Relaxed structures from a DFT study of GaCl3 adsorbed on bare wurtzite ZnO(10-10)

They can include metastable forms and reference structures, such as a clean host or a free molecule. Learned potentials proposed many of the starting structures, and made any amorphous part.

A slab (Cl3GaO64Zn64), relaxed in r2SCAN+rVV10 with the first 64 atoms held:
132
Lattice="12.9027 0 0 0 10.3924 0 0 0 30" pbc="T T F"
O 1.611 1.972 5
O 4.837 1.972 5
O 8.062 1.972 5
O 11.288 1.972 5
O 1.611 7.168 5
O 4.837 7.168 5
O 8.062 7.168 5
O 11.288 7.168 5
Zn 1.607 0.163 5.344
Zn 4.833 0.163 5.344
Zn 8.059 0.163 5.344
Zn 11.284 0.163 5.344
Zn 1.607 5.359 5.344
Zn 4.833 5.359 5.344
Zn 8.059 5.359 5.344
Zn 11.284 5.359 5.344
Zn 3.224 2.578 5.815
Zn 6.45 2.578 5.815
Zn 9.675 2.578 5.815
Zn 12.901 2.578 5.815
Zn 3.224 7.774 5.815
Zn 6.45 7.774 5.815
Zn 9.675 7.774 5.815
Zn 12.901 7.774 5.815
O 3.22 4.541 5.964
O 6.446 4.541 5.964
O 9.671 4.541 5.964
O 12.897 4.541 5.964
O 3.22 9.737 5.964
O 6.446 9.737 5.964
O 9.671 9.737 5.964
O 12.897 9.737 5.964
O 0.003 1.941 7.765
O 3.228 1.941 7.765
O 6.454 1.941 7.765
O 9.68 1.941 7.765
O 0.003 7.137 7.765
O 3.228 7.137 7.765
O 6.454 7.137 7.765
O 9.68 7.137 7.765
Zn -0.001 5.179 7.878
Zn 3.225 5.179 7.878
Zn 6.45 5.179 7.878
Zn 9.676 5.179 7.878
Zn -0.001 10.376 7.878
Zn 3.225 10.376 7.878
Zn 6.45 10.376 7.878
Zn 9.676 10.376 7.878
Zn 1.616 2.556 8.675
Zn 4.841 2.556 8.675
Zn 8.067 2.556 8.675
Zn 11.293 2.556 8.675
Zn 1.616 7.752 8.675
Zn 4.841 7.752 8.675
Zn 8.067 7.752 8.675
Zn 11.293 7.752 8.675
O 1.612 4.53 8.758
O 4.838 4.53 8.758
O 8.064 4.53 8.758
O 11.289 4.53 8.758
O 1.612 9.726 8.758
O 4.838 9.726 8.758
O 8.064 9.726 8.758
O 11.289 9.726 8.758
O 4.808 7.127 10.549
O 8.103 7.125 10.546
O 1.64 1.938 10.575
O 11.272 1.938 10.573
O 4.858 1.957 10.576
O 8.052 1.956 10.575
Zn 1.611 5.16 10.642
Zn 4.814 5.154 10.633
Zn 8.091 5.153 10.633
Zn 11.293 5.165 10.641
O 1.619 7.146 10.577
O 11.275 7.15 10.582
Zn 4.768 10.39 10.578
Zn 8.137 10.388 10.58
Zn 1.625 10.356 10.661
Zn 11.286 10.355 10.659
O 6.45 9.652 11.278
Zn 0.003 2.571 11.445
Zn 6.46 7.685 11.406
Zn 12.899 7.79 11.447
Zn 3.256 2.593 11.506
Zn 9.655 2.598 11.499
Zn 6.456 2.663 11.495
O 0 4.536 11.542
O 6.452 4.598 11.517
Zn 3.232 7.78 11.478
Zn 9.662 7.779 11.503
O 3.216 4.554 11.558
O 9.689 4.56 11.561
O 0.005 9.749 11.572
O 3.25 9.747 11.613
O 9.662 9.746 11.602
Zn 6.447 0.135 12.922
O 6.461 7.1 13.295
O 0.005 1.946 13.372
O 3.274 1.954 13.397
O 6.456 1.996 13.376
O 9.646 1.959 13.384
O 3.266 7.168 13.412
O 9.611 7.181 13.442
O 12.898 7.152 13.368
Zn 9.637 0.016 13.536
Zn 6.454 5.104 13.488
Zn 0.002 5.171 13.489
Zn 3.255 5.16 13.51
Zn 9.647 5.171 13.514
Zn 0.005 10.373 13.536
Zn 3.284 0.013 13.553
Zn 1.637 2.757 13.976
Zn 11.275 2.764 13.974
Zn 1.614 7.948 13.987
Zn 4.904 7.883 14.043
Zn 11.277 7.944 13.993
Zn 7.981 7.876 14.161
O 5.091 9.783 14.22
O 7.832 9.808 14.175
O 4.846 4.543 14.312
O 8.059 4.542 14.313
O 1.618 4.577 14.294
O 11.286 4.584 14.294
O 1.661 9.766 14.317
O 11.254 9.765 14.312
Zn 4.854 2.674 14.365
Zn 8.069 2.673 14.359
Ga 6.494 10.282 15.53
Cl 8.107 1.391 16.347
Cl 4.886 1.379 16.358
Cl 6.621 8.242 16.476
